Relaxed crystal structures

Na2PdCl4 (P4/mmm), relaxed in r2SCAN:
{"group": "P4/mmm", "cell": {"a": 6.755, "c": 3.675}, "sites": [["Pd", "1a", 0, 0, 0], ["Na", "2e", 0, 0.5, 0.5], ["Cl", "4j", 0.242, 0.242, 0]]}

Na2PdCl4 (P4/m), relaxed in r2SCAN:
{"group": "P4/m", "cell": {"a": 6.769, "c": 3.714}, "sites": [["Pd", "1a", 0, 0, 0], ["Na", "2f", 0, 0.5, 0.5], ["Cl", "4j", 0.2634, 0.2178, 0]]}

Na2PdCl4 (P4/m), relaxed in PBEsol:
{"group": "P4/m", "cell": {"a": 6.697, "c": 3.703}, "sites": [["Pd", "1a", 0, 0, 0], ["Na", "2f", 0, 0.5, 0.5], ["Cl", "4j", 0.2605, 0.221, 0]]}

Na2ZnCl4 (I-42m), relaxed in r2SCAN:
{"group": "I-42m", "cell": {"a": 6.846, "c": 7.54}, "sites": [["Zn", "2a", 0, 0, 0], ["Na", "4c", 0, 0.5, 0], ["Cl", "8i", 0.1977, 0.1977, 0.1638]]}

NaCuCl2 (I4/mcm), no spin, relaxed in r2SCAN:
{"group": "I4/mcm", "cell": {"a": 6.88, "c": 6.51}, "sites": [["Na", "4a", 0, 0, 0.25], ["Cu", "4b", 0, 0.5, 0.25], ["Cl", "8h", 0.1755, 0.6755, 0]]}

Na2PdCl4 (I4/m), no spin, relaxed in r2SCAN:
{"group": "I4/m", "cell": {"a": 6.786, "c": 7.46}, "sites": [["Pd", "2a", 0, 0, 0], ["Na", "4d", 0, 0.5, 0.25], ["Cl", "8h", 0.2696, 0.2091, 0]]}

Na2PtCl4 (P4/m), relaxed in r2SCAN:
{"group": "P4/m", "cell": {"a": 6.766, "c": 3.752}, "sites": [["Pt", "1a", 0, 0, 0], ["Na", "2f", 0, 0.5, 0.5], ["Cl", "4j", 0.2683, 0.2125, 0]]}

Na2PdCl4 (C2/m), no spin, relaxed in r2SCAN:
{"group": "C2/m", "cell": {"a": 8.137, "b": 10.54, "c": 3.987, "beta": 91.71}, "sites": [["Pd", "2a", 0, 0, 0], ["Na", "4f", 0.25, 0.25, 0.5], ["Cl", "4g", 0, 0.2217, 0], ["Cl", "4i", 0.249, 0, 0.3018]]}

KNa3Cl4 (Pm-3m), relaxed in r2SCAN:
{"group": "Pm-3m", "cell": {"a": 5.846}, "sites": [["K", "1a", 0, 0, 0], ["Na", "3c", 0, 0.5, 0.5], ["Cl", "1b", 0.5, 0.5, 0.5], ["Cl", "3d", 0.5, 0, 0]]}

Na3TlCl4 (Pm-3m), relaxed in r2SCAN:
{"group": "Pm-3m", "cell": {"a": 5.951}, "sites": [["Tl", "1a", 0, 0, 0], ["Na", "3c", 0, 0.5, 0.5], ["Cl", "1b", 0.5, 0.5, 0.5], ["Cl", "3d", 0.5, 0, 0]]}

Na3InCl4 (R3m), no spin, relaxed in r2SCAN:
{"group": "R3m", "cell": {"a": 8.458, "c": 9.852}, "sites": [["In", "3a", 0, 0, 0.03], ["Na", "9b", 0.5034, 0.4966, -0.0038], ["Cl", "3a", 0, 0, 0.4891], ["Cl", "9b", 0.4826, 0.5174, 0.5073]]}

Na3InCl4 (R3m), relaxed in r2SCAN:
{"group": "R3m", "cell": {"a": 8.453, "c": 9.855}, "sites": [["In", "3a", 0, 0, 0.03], ["Na", "9b", 0.503, 0.497, -0.0024], ["Cl", "3a", 0, 0, 0.4896], ["Cl", "9b", 0.4831, 0.5169, 0.5075]]}
